Relaxed structures: I4/m Ti5Te4(110) on I41/amd HfSiO4(110)

4 cells of Ti5Te4(110) on 4 of HfSiO4(110), with [1-13] along [1-10]; the film is strained by +2.0% and +1.0% in the plane and −0.8% along its normal. The learned potential PET-MAD placed the film on the substrate, for up to three pairs of terminations. DFT then relaxed up to 6 Å on each side of the interface, with the rest of the substrate held and the rest of the film rigid, and the same atoms of each slab alone.

The interface (32 Hf, 128 O, 32 Si, 32 Te and 40 Ti atoms), relaxed in r2SCAN+rVV10:
264
Lattice="-7.7998 5.0152 0 -6.4495 -10.0304 0 0 0 46.08" pbc="T T F"
O -7.794 -8.952 6.999
O -7.375 -6.105 6.983
O -10.081 -3.937 6.999
O -4.569 -3.937 6.999
O -9.662 -1.089 6.983
O -4.15 -1.089 6.983
O -6.857 1.078 6.999
O -6.438 3.926 6.983
Si -7.592 -7.524 7.78
Si -9.88 -2.509 7.78
Si -4.367 -2.509 7.78
Si -6.655 2.507 7.78
Hf -11.495 -5.017 8.041
Hf -5.983 -5.017 8.041
Hf -8.27 -0.002 8.041
Hf -2.758 -0.002 8.041
O -8.942 -7.818 8.732
O -11.229 -2.802 8.732
O -5.717 -2.802 8.732
O -8.005 2.213 8.732
O -6.257 -7.216 8.75
O -8.545 -2.201 8.75
O -3.033 -2.201 8.75
O -5.32 2.815 8.75
O -10.064 -5.437 9.437
O -4.552 -5.437 9.437
O -12.932 -4.588 9.427
O -7.42 -4.588 9.427
O -6.839 -0.422 9.437
O -1.327 -0.422 9.437
O -9.707 0.427 9.427
O -4.195 0.427 9.427
Hf -4.838 -7.522 10.248
Hf -7.125 -2.506 10.248
Hf -1.613 -2.506 10.248
Hf -3.9 2.509 10.248
Si -8.738 -5.014 10.281
Si -3.226 -5.014 10.281
Si -5.513 0.001 10.281
Si -0.001 0.001 10.281
O -6.581 -8.669 11.138
O -8.602 -6.378 11.133
O -8.868 -3.654 11.138
O -3.356 -3.654 11.138
O -10.889 -1.362 11.133
O -5.377 -1.362 11.133
O -5.644 1.361 11.138
O -7.664 3.653 11.133
O -11.356 -6.38 11.729
O -5.844 -6.38 11.729
O -11.629 -3.652 11.726
O -6.117 -3.652 11.726
O -8.132 -1.365 11.729
O -2.619 -1.365 11.729
O -8.404 1.363 11.726
O -2.892 1.363 11.726
Hf -7.593 -7.523 12.591
Si -11.493 -5.015 12.591
Si -5.981 -5.015 12.591
Hf -9.881 -2.508 12.591
Hf -4.369 -2.508 12.591
Si -8.268 0 12.591
Si -2.756 0 12.591
Hf -6.656 2.508 12.591
O -12.797 -5.457 13.449
O -7.285 -5.457 13.449
O -10.189 -4.574 13.449
O -4.677 -4.574 13.449
O -9.572 -0.442 13.449
O -4.06 -0.442 13.449
O -6.964 0.442 13.449
O -1.452 0.442 13.449
O -6.141 -7.965 14.051
O -9.045 -7.081 14.051
O -8.429 -2.949 14.051
O -2.916 -2.949 14.051
O -11.333 -2.066 14.051
O -5.821 -2.066 14.051
O -5.204 2.066 14.051
O -8.108 2.949 14.051
Si -4.837 -7.523 14.909
Hf -8.737 -5.015 14.909
Hf -3.225 -5.015 14.909
Si -7.125 -2.508 14.909
Si -1.612 -2.508 14.909
Hf -5.512 0 14.909
Hf 0 0 14.909
Si -3.9 2.508 14.909
O -10.489 -6.153 15.767
O -4.976 -6.153 15.767
O -12.498 -3.877 15.767
O -6.985 -3.877 15.767
O -7.264 -1.138 15.767
O -1.752 -1.138 15.767
O -9.273 1.138 15.767
O -3.761 1.138 15.767
O -7.454 -8.893 16.369
O -7.732 -6.153 16.369
O -9.742 -3.877 16.369
O -4.229 -3.877 16.369
O -10.02 -1.138 16.369
O -4.508 -1.138 16.369
O -6.517 1.138 16.369
O -6.795 3.877 16.369
Si -7.593 -7.523 17.227
Hf -11.493 -5.015 17.227
Hf -5.981 -5.015 17.227
Si -9.881 -2.508 17.227
Si -4.369 -2.508 17.227
Hf -8.268 0 17.227
Hf -2.756 0 17.227
Si -6.656 2.508 17.227
O -8.897 -7.965 18.085
O -6.289 -7.081 18.085
O -11.185 -2.949 18.085
O -5.673 -2.949 18.085
O -8.577 -2.066 18.085
O -3.064 -2.066 18.085
O -7.96 2.066 18.085
O -5.352 2.949 18.085
O -10.041 -5.457 18.688
O -4.529 -5.457 18.688
O -12.945 -4.574 18.688
O -7.433 -4.574 18.688
O -6.816 -0.442 18.688
O -1.304 -0.442 18.688
O -9.72 0.442 18.688
O -4.208 0.442 18.688
Hf -4.837 -7.523 19.546
Si -8.737 -5.015 19.546
Si -3.225 -5.015 19.546
Hf -7.125 -2.508 19.546
Hf -1.612 -2.508 19.546
Si -5.512 0 19.546
Si 0 0 19.546
Hf -3.9 2.508 19.546
O -6.578 -8.643 20.368
O -8.602 -6.39 20.378
O -8.877 -3.664 20.446
O -3.372 -3.642 20.378
O -10.88 -1.351 20.448
O -5.378 -1.372 20.388
O -5.66 1.369 20.407
O -7.661 3.651 20.417
O -11.332 -6.366 21.038
O -5.842 -6.361 20.963
O -6.108 -3.653 20.992
O -2.611 -1.372 20.971
O -8.451 1.363 21.048
O -2.92 1.361 20.958
O -11.614 -3.632 21.087
O -8.147 -1.382 21.073
Hf -7.605 -7.509 21.818
Si -5.978 -5.019 21.847
Hf -4.354 -2.518 21.824
Si -2.746 0.002 21.803
Si -11.47 -5.016 21.93
Si -8.289 0 21.912
Hf -6.643 2.511 21.893
Hf -9.886 -2.523 21.972
O -1.379 0.459 22.544
O -12.826 -5.457 22.725
O -7.311 -5.457 22.666
O -4.666 -4.602 22.711
O -4.049 -0.445 22.65
O -6.933 0.457 22.696
O -9.56 -0.45 22.845
O -10.203 -4.591 22.859
O -6.176 -7.845 23.261
O -9.007 -7.213 23.334
O -2.921 -2.971 23.281
O -5.764 -2.106 23.26
O -5.222 2.189 23.406
O -8.435 -2.919 23.495
O -8.027 2.831 23.454
O -11.323 -2.087 23.55
Hf -0.071 0.029 24.041
Hf -5.478 -0.031 24.062
Hf -8.579 -5.059 24.224
Hf -3.289 -4.974 24.195
Si -1.678 -2.43 24.222
Si -4.965 -7.468 24.322
Si -7.016 -2.508 24.257
Si -3.836 2.412 24.3
O -1.816 -0.9 24.692
O -6.788 -4.004 24.88
O -6.95 -1.088 25.045
O -3.983 0.967 25.027
O -5.016 -6.026 25.107
O -12.971 -3.86 25.107
O -9.59 1.274 25.224
O -10.03 -6.309 25.268
Ti -6.262 -5.047 26.66
Te -4.595 -2.549 26.979
Ti -9.212 -6.151 27.2
Te -8.501 -3.48 27.201
Te -11.777 -4.954 27.414
Te -0.972 -1.09 27.362
Ti -9.829 1.327 27.357
Te -6.85 -7.427 27.92
Te -11.141 -1.089 27.855
Te -7.503 0.062 28.043
Ti -6.441 2.614 28.035
Te -3.943 1.389 28.053
Ti -6.577 -2.426 28.983
Ti -3.146 -1.097 29.055
Ti -10.343 -3.432 29.187
Ti -13.79 -4.725 29.257
Ti -7.698 -5.115 29.446
Ti -4.193 -3.921 29.482
Ti -10.993 -6.284 29.697
Ti -8.521 2.334 29.664
Ti -8.621 -7.877 30.017
Ti -5.109 -6.62 29.963
Ti -9.489 -0.399 29.989
Ti -5.788 0.853 30.054
Te -8.455 -2.801 31.083
Te -4.944 -1.585 31.081
Te -1.426 -0.296 31.15
Te -12.055 -4.019 31.238
Ti -9.605 -5.318 31.73
Ti -6.043 -4.064 31.73
Ti -2.48 -2.81 31.73
Ti -6.718 3.459 31.73
Te -7.142 -6.628 31.966
Te -3.58 -5.374 31.966
Te -7.817 0.895 31.966
Te -4.255 2.149 31.966
Te -9.987 -4.245 34.269
Te -6.425 -2.991 34.269
Te -2.863 -1.737 34.269
Te -7.1 4.532 34.269
Ti -11.085 -6.808 34.504
Ti -7.523 -5.554 34.504
Ti -3.961 -4.301 34.504
Ti -8.198 1.968 34.504
Te -8.622 -8.107 35.085
Te -5.059 -6.853 35.085
Te -9.297 -0.584 35.085
Te -5.734 0.67 35.085
Ti -11.995 -4.233 36.227
Ti -8.433 -2.979 36.227
Ti -4.87 -1.726 36.227
Ti -1.308 -0.472 36.227
Ti -9.439 -5.793 36.599
Ti -5.877 -4.539 36.599
Ti -2.315 -3.285 36.599
Ti -6.552 2.984 36.599
Ti -6.886 -7.347 37.136
Ti -11.124 -1.078 37.136
Ti -7.562 0.176 37.136
Ti -3.999 1.43 37.136
Te -13.828 -4.719 38.289
Te -10.266 -3.465 38.289
Te -6.703 -2.212 38.289
Te -3.141 -0.958 38.289
Ti -11.366 -6.015 38.51
Ti -7.803 -4.762 38.51
Ti -4.241 -3.508 38.51
Ti -8.479 2.761 38.51
Te -8.925 -7.253 39.071
Te -5.363 -5.999 39.071
Te -9.6 0.27 39.071
Te -6.038 1.524 39.071

The strained slab of I4/m Ti5Te4(110) alone (32 Te and 40 Ti atoms), relaxed in r2SCAN+rVV10:
72
Lattice="-7.7998 5.0152 0 -6.4495 -10.0304 0 0 0 25.6" pbc="T T F"
Te -11.731 -4.9 6.863
Te -8.169 -3.645 6.863
Te -4.607 -2.392 6.863
Te -1.045 -1.138 6.863
Ti -9.292 -6.131 7.452
Ti -5.732 -4.878 7.451
Ti -9.967 1.392 7.451
Ti -6.407 2.646 7.452
Te -6.84 -7.408 7.63
Te -11.078 -1.139 7.628
Te -7.515 0.115 7.629
Te -3.953 1.369 7.629
Ti -13.786 -4.748 8.781
Ti -10.224 -3.494 8.781
Ti -6.661 -2.24 8.781
Ti -3.1 -0.986 8.781
Ti -11.213 -6.363 9.325
Ti -7.65 -5.11 9.325
Ti -4.088 -3.856 9.324
Ti -8.326 2.413 9.325
Ti -8.653 -7.936 9.686
Ti -5.089 -6.682 9.686
Ti -9.328 -0.414 9.686
Ti -5.766 0.84 9.686
Te -12.029 -4.049 10.818
Te -8.466 -2.795 10.818
Te -4.904 -1.541 10.818
Te -1.342 -0.287 10.818
Ti -9.57 -5.332 11.416
Ti -6.008 -4.078 11.416
Ti -2.445 -2.824 11.416
Ti -6.683 3.445 11.416
Te -7.107 -6.642 11.651
Te -3.545 -5.388 11.651
Te -7.782 0.881 11.651
Te -4.22 2.134 11.651
Te -9.952 -4.259 13.954
Te -6.39 -3.005 13.954
Te -2.828 -1.752 13.954
Te -7.065 4.518 13.954
Ti -11.05 -6.822 14.19
Ti -7.488 -5.569 14.19
Ti -3.926 -4.315 14.19
Ti -8.163 1.954 14.19
Te -8.587 -8.121 14.77
Te -5.024 -6.867 14.77
Te -9.262 -0.598 14.77
Te -5.699 0.656 14.77
Ti -11.96 -4.247 15.912
Ti -8.398 -2.994 15.912
Ti -4.835 -1.74 15.912
Ti -1.273 -0.486 15.912
Ti -9.404 -5.807 16.284
Ti -5.842 -4.553 16.284
Ti -2.28 -3.299 16.284
Ti -6.517 2.97 16.284
Ti -6.851 -7.361 16.821
Ti -11.089 -1.092 16.821
Ti -7.527 0.162 16.821
Ti -3.964 1.416 16.821
Te -13.793 -4.733 17.975
Te -10.231 -3.48 17.975
Te -6.668 -2.226 17.975
Te -3.106 -0.972 17.975
Ti -11.331 -6.03 18.195
Ti -7.768 -4.776 18.195
Ti -4.206 -3.522 18.195
Ti -8.444 2.747 18.195
Te -8.89 -7.267 18.756
Te -5.328 -6.013 18.756
Te -9.565 0.256 18.756
Te -6.003 1.51 18.756
